Relaxed surfaces of CdZnNF3H2 (Cmc21)

Miller indices refer to the conventional cell with roughly a = 6.0 Å, b = 9.1 Å, c = 7.1 Å. A slab's termination, or an adsorbate's site, needn't be the most stable one. Unless it was free, the lattice is the bulk crystal's, which may come from another functional.

A (110) slab (6 Cd, 18 F, 12 H, 6 N and 6 Zn atoms), relaxed in r2SCAN with the first 18 atoms held:
48
Lattice="5.3004 0 0 0 7.1383 0 0 0 29.4316" pbc="T T F"
Cd 3.755 7.003 12.143
Cd 3.623 3.434 12.24
H 1.17 4.103 13.032
F 2.012 0.217 13.417
F 4.628 1.669 13.387
F 4.543 5.238 13.449
N 1.871 3.553 13.52
Zn 1.171 1.845 14.03
H 2.122 4.103 14.335
H 3.645 0.534 15.096
Zn 4.596 5.414 15.401
N 3.896 7.123 15.912
F 1.224 1.669 15.982
F 3.755 3.787 16.015
F 1.139 5.238 16.044
H 4.597 0.534 16.4
Cd 2.144 7.003 17.192
Cd 2.012 3.434 17.289
H 3.251 2.792 6.836
H 2.138 3.738 7.607
N 2.849 3.023 7.735
F 0.764 4.856 8.449
F 0.258 1.764 8.721
Zn 2.174 1.556 8.782
F 2.555 6.873 8.89
Cd 4.394 3.637 9.05
Zn 1.233 5.815 10.03
H 5.272 0.715 10.206
F 2.991 1.923 10.649
N 0.228 0.046 10.934
F 2.849 5.174 10.944
F 0.065 3.924 10.965
H 0.868 0.55 11.542
H 4.899 4.119 17.89
F 0.402 0.355 18.466
F 2.918 1.605 18.487
N 0.239 3.615 18.497
F 2.776 5.492 18.783
H 0.495 4.284 19.226
Zn 4.534 2.246 19.402
Cd 1.373 0.068 20.381
F 3.212 3.303 20.542
Zn 3.593 5.125 20.65
F 0.208 5.333 20.711
F 5.003 1.287 20.982
N 2.918 6.592 21.697
H 3.629 0.169 21.825
H 2.516 6.362 22.596

A (110) slab (6 Cd, 18 F, 12 H, 6 N and 6 Zn atoms), relaxed in r2SCAN:
48
Lattice="5.3004 0 0 0 7.1383 0 0 0 28.7675" pbc="T T F"
H 1.148 0.028 6.992
N 1.472 7.128 7.95
H 2.14 0.752 8.068
F 1.504 3.713 8.26
F 3.949 1.74 8.365
F 4.079 5.336 8.437
Zn 2.155 5.452 8.489
Cd 5.052 0.101 9.297
Cd 4.964 3.418 9.358
F 1.005 5.335 10.449
F 0.787 1.716 10.597
F 3.367 0.113 10.707
H 2.778 4.257 10.753
N 3.465 3.53 10.92
Zn 2.633 1.827 11.209
H 3.974 3.82 11.75
H 5.244 0.636 12.252
Zn 0.919 5.496 12.456
N 0.195 0.033 13.029
F 0.068 3.877 13.103
F 2.78 1.683 13.194
F 2.701 5.296 13.24
H 0.901 0.552 13.544
Cd 3.752 7.038 14.335
Cd 3.626 3.469 14.432
H 1.177 4.121 15.223
F 4.677 1.727 15.528
F 4.598 5.252 15.573
F 2.009 0.308 15.665
N 1.883 3.602 15.739
Zn 1.159 1.927 16.312
H 2.135 4.205 16.515
H 3.405 0.251 17.018
Zn 4.745 5.396 17.558
N 3.913 7.099 17.847
H 4.6 0.688 18.015
F 4.011 3.682 18.06
F 1.291 5.285 18.171
F 1.073 1.766 18.318
Cd 2.414 6.987 19.41
Cd 2.326 3.67 19.471
F 3.3 1.767 20.33
Zn 5.223 1.883 20.278
F 3.429 5.309 20.402
F 0.574 0.144 20.507
H 5.238 4.321 20.699
N 0.606 3.559 20.817
H 0.93 3.597 21.775
